Relaxed crystal structures

CrP3O9 (Cc), relaxed in r2SCAN+U:
{"group": "Cc", "cell": {"a": 13.081, "b": 19.023, "c": 9.367, "beta": 126.97}, "sites": [["Cr", "4a", 0, 0.0794, 0], ["Cr", "4a", 0.0025, 0.4113, 0.0038], ["Cr", "4a", 0.4803, 0.2557, 0.9676], ["P", "4a", 0.1258, 0.1956, 0.3032], ["P", "4a", 0.1281, 0.1362, 0.8104], ["P", "4a", 0.1435, 0.4735, 0.8366], ["P", "4a", 0.2246, 0.3537, 0.7102], ["P", "4a", 0.2514, 0.3149, 0.2553], ["P", "4a", 0.266, 0.9815, 0.2751], ["P", "4a", 0.3494, 0.1377, 0.6565], ["P", "4a", 0.3535, 0.1979, 0.1559], ["P", "4a", 0.3665, 0.4684, 0.6805], ["O", "4a", 0.0125, 0.2113, 0.299], ["O", "4a", 0.0252, 0.1098, 0.8205], ["O", "4a", 0.0452, 0.4658, 0.8678], ["O", "4a", 0.0881, 0.1694, 0.6402], ["O", "4a", 0.0973, 0.1636, 0.1374], ["O", "4a", 0.1281, 0.3068, 0.5621], ["O", "4a", 0.127, 0.4677, 0.2197], ["O", "4a", 0.1338, 0.3385, 0.0794], ["O", "4a", 0.1514, 0.4013, 0.7603], ["O", "4a", 0.1547, 0.019, 0.1195], ["O", "4a", 0.215, 0.2625, 0.3522], ["O", "4a", 0.2167, 0.1445, 0.4652], ["O", "4a", 0.2172, 0.1898, 0.9687], ["O", "4a", 0.2256, 0.0746, 0.8582], ["O", "4a", 0.2679, 0.4056, 0.6217], ["O", "4a", 0.2817, 0.4768, 0.0236], ["O", "4a", 0.333, 0.0615, 0.7072], ["O", "4a", 0.3356, 0.2703, 0.22], ["O", "4a", 0.3375, 0.3224, 0.878], ["O", "4a", 0.3386, 0.3686, 0.3893], ["O", "4a", 0.3572, 0.1891, 0.7827], ["O", "4a", 0.3677, 0.0221, 0.4352], ["O", "4a", 0.375, 0.1411, 0.2804], ["O", "4a", 0.4001, 0.4975, 0.8516], ["O", "4a", 0.4551, 0.2096, 0.1323], ["O", "4a", 0.4567, 0.1387, 0.6422], ["O", "4a", 0.477, 0.4472, 0.682]]}

CrO (R-3m), relaxed in r2SCAN+U:
{"group": "R-3m", "cell": {"a": 2.986, "c": 17.875}, "sites": [["Cr", "3a", 0, 0, 0], ["Cr", "3b", 0, 0, 0.5], ["O", "6c", 0, 0, 0.1102]]}

Na3Cr5O8 (R-3m), relaxed in r2SCAN+U:
{"group": "R-3m", "cell": {"a": 2.978, "c": 65.581}, "sites": [["Cr", "3a", 0, 0, 0], ["Cr", "6c", 0, 0, 0.3788], ["Cr", "6c", 0, 0, 0.793], ["Na", "3b", 0, 0, 0.5], ["Na", "6c", 0, 0, 0.0859], ["O", "6c", 0, 0, 0.03], ["O", "6c", 0, 0, 0.7283], ["O", "6c", 0, 0, 0.4435], ["O", "6c", 0, 0, 0.1424]]}

Cr3O2 (C2/m), relaxed in r2SCAN+U:
{"group": "C2/m", "cell": {"a": 5.033, "b": 3.031, "c": 8.192, "beta": 99.07}, "sites": [["Cr", "2a", 0, 0, 0], ["Cr", "4i", 0.3472, 0, 0.6335], ["O", "4i", 0.3059, 0, 0.8735]]}

Mg5Cr2O7 (P3m1), relaxed in r2SCAN+U:
{"group": "P3m1", "cell": {"a": 2.996, "c": 18.088}, "sites": [["Cr", "1a", 0, 0, 0], ["Cr", "1c", "2/3", "1/3", 0.8344], ["Mg", "1b", "1/3", "2/3", 0.1566], ["Mg", "1a", 0, 0, 0.2911], ["Mg", "1c", "2/3", "1/3", 0.4253], ["Mg", "1b", "1/3", "2/3", 0.5595], ["Mg", "1a", 0, 0, 0.6938], ["O", "1a", 0, 0, 0.1012], ["O", "1c", "2/3", "1/3", 0.2304], ["O", "1b", "1/3", "2/3", 0.3646], ["O", "1a", 0, 0, 0.4988], ["O", "1c", "2/3", "1/3", 0.633], ["O", "1b", "1/3", "2/3", 0.7658], ["O", "1a", 0, 0, 0.8856]]}

Li5Cr9O14 (Pm), relaxed in r2SCAN+U:
{"group": "Pm", "cell": {"a": 5.035, "b": 2.955, "c": 17.976, "beta": 90.42}, "sites": [["Cr", "1a", 0, 0, 0], ["Cr", "1b", 0.4927, 0.5, -0.0002], ["Cr", "1a", 0.3256, 0, 0.1588], ["Cr", "1a", -0.0168, 0, 0.2996], ["Cr", "1b", 0.487, 0.5, 0.3025], ["Cr", "1a", 0.3215, 0, 0.5665], ["Cr", "1b", 0.8218, 0.5, 0.5667], ["Cr", "1a", 0.6584, 0, 0.8323], ["Cr", "1b", 0.1582, 0.5, 0.8322], ["Li", "1b", 0.8364, 0.5, 0.143], ["Li", "1a", 0.6512, 0, 0.4371], ["Li", "1b", 0.1521, 0.5, 0.4354], ["Li", "1a", -0.0116, 0, 0.7019], ["Li", "1b", 0.4883, 0.5, 0.7018], ["O", "1a", 0.0116, 0, 0.1066], ["O", "1b", 0.4837, 0.5, 0.1094], ["O", "1a", 0.6398, 0, 0.2429], ["O", "1b", 0.1596, 0.5, 0.2384], ["O", "1a", 0.3183, 0, 0.3606], ["O", "1b", 0.8279, 0.5, 0.3591], ["O", "1a", -0.0158, 0, 0.5058], ["O", "1b", 0.4852, 0.5, 0.5056], ["O", "1a", 0.6591, 0, 0.6254], ["O", "1b", 0.1596, 0.5, 0.6254], ["O", "1a", 0.3216, 0, 0.7712], ["O", "1b", 0.8214, 0.5, 0.7712], ["O", "1a", -0.0045, 0, 0.8888], ["O", "1b", 0.4964, 0.5, 0.8893]]}

Li3Cr5O8 (Pm), relaxed in r2SCAN+U:
{"group": "Pm", "cell": {"a": 5.105, "b": 3.011, "c": 10.074, "beta": 82.72}, "sites": [["Cr", "1a", 0, 0, 0], ["Cr", "1b", 0.498, 0.5, -0.0063], ["Cr", "1a", 0.5689, 0, 0.2465], ["Cr", "1a", 0.4412, 0, 0.7327], ["Cr", "1b", -0.0569, 0.5, 0.7319], ["Li", "1b", 1.0541, 0.5, 0.2549], ["Li", "1a", 0.1625, 0, 0.443], ["Li", "1b", 0.6856, 0.5, 0.4497], ["O", "1a", 0.2933, 0, 0.1064], ["O", "1b", 0.7633, 0.5, 0.1203], ["O", "1a", 0.8519, 0, 0.3534], ["O", "1b", 0.3847, 0.5, 0.3452], ["O", "1a", 0.1314, 0, 0.6374], ["O", "1b", 0.6277, 0.5, 0.641], ["O", "1a", -0.2524, 0, 0.8514], ["O", "1b", 0.2441, 0.5, 0.8499]]}

Na3Cr5O8 (P2/m), relaxed in r2SCAN+U:
{"group": "P2/m", "cell": {"a": 5.169, "b": 3.01, "c": 10.754, "beta": 100.9}, "sites": [["Cr", "1a", 0, 0, 0], ["Cr", "2m", 0.7342, 0, 0.2515], ["Cr", "2n", 0.2339, 0.5, 0.2492], ["Na", "1e", 0.5, 0.5, 0], ["Na", "1g", 0.5, 0, 0.5], ["Na", "1f", 0, 0.5, 0.5], ["O", "2m", 0.3534, 0, 0.1463], ["O", "2n", 0.863, 0.5, 0.1507], ["O", "2m", 0.1102, 0, 0.3489], ["O", "2n", 0.604, 0.5, 0.3495]]}

Na3Cr5O8 (P63/mmc), relaxed in r2SCAN+U:
{"group": "P6_3/mmc", "cell": {"a": 2.978, "c": 43.721}, "sites": [["Cr", "2c", "1/3", "2/3", 0.25], ["Cr", "4e", 0, 0, 0.1818], ["Cr", "4f", "1/3", "2/3", 0.9394], ["Na", "2a", 0, 0, 0], ["Na", "4f", "1/3", "2/3", 0.1211], ["O", "4f", "1/3", "2/3", 0.0365], ["O", "4e", 0, 0, 0.0847], ["O", "4f", "1/3", "2/3", 0.8424], ["O", "4f", "1/3", "2/3", 0.2049]]}
